Relaxed surfaces of Cu4FeS4 (I-42m)

Miller indices refer to the conventional cell with roughly a = 5.4 Å, c = 10.6 Å. A slab's termination, or an adsorbate's site, needn't be the most stable one. Unless it was free, the lattice is the bulk crystal's, which may come from another functional.

A (102) slab (20 Cu, 5 Fe and 20 S atoms, net moment 18.3 μB), relaxed in r2SCAN:
45
Lattice="5.3323 0 0 0 14.9896 0 0 0 21.689" pbc="T T F"
S 3.999 12.968 6.766
S 3.964 5.668 6.921
S 3.953 9.388 6.903
Fe 5.274 11.163 7.097
S 3.877 1.839 7.206
Cu 2.772 11.215 7.535
Cu 3.022 3.872 7.588
Cu 3.094 14.759 7.62
Cu 3.191 7.501 7.804
Cu 5.182 5.573 8.78
Cu 5.118 13.165 8.827
Cu 5.183 9.232 8.885
Fe 2.547 1.828 9.021
Cu 5.271 1.843 9.01
S 1.311 3.734 9.041
S 1.279 7.413 8.963
S 1.135 11.209 8.973
S 1.283 14.922 8.973
Cu 2.607 11.094 10.738
S 4.013 5.547 10.817
Fe 0.016 7.402 10.844
Cu 2.647 7.402 10.844
S 3.922 12.994 10.804
Cu 2.615 14.897 10.844
S 3.922 1.81 10.885
S 4.013 9.257 10.871
Cu 2.607 3.71 10.951
S 1.311 11.07 12.648
S 1.135 3.595 12.716
S 1.279 7.391 12.726
Fe 2.547 12.976 12.668
Cu 5.271 12.961 12.679
S 1.283 14.872 12.716
Cu 5.183 5.572 12.804
Cu 5.118 1.639 12.862
Cu 5.182 9.231 12.909
Cu 3.191 7.303 13.885
Cu 3.094 0.045 14.069
Cu 3.022 10.933 14.101
Cu 2.772 3.589 14.154
S 3.877 12.965 14.483
Fe 5.274 3.641 14.592
S 3.953 5.416 14.786
S 3.964 9.136 14.768
S 3.999 1.836 14.923
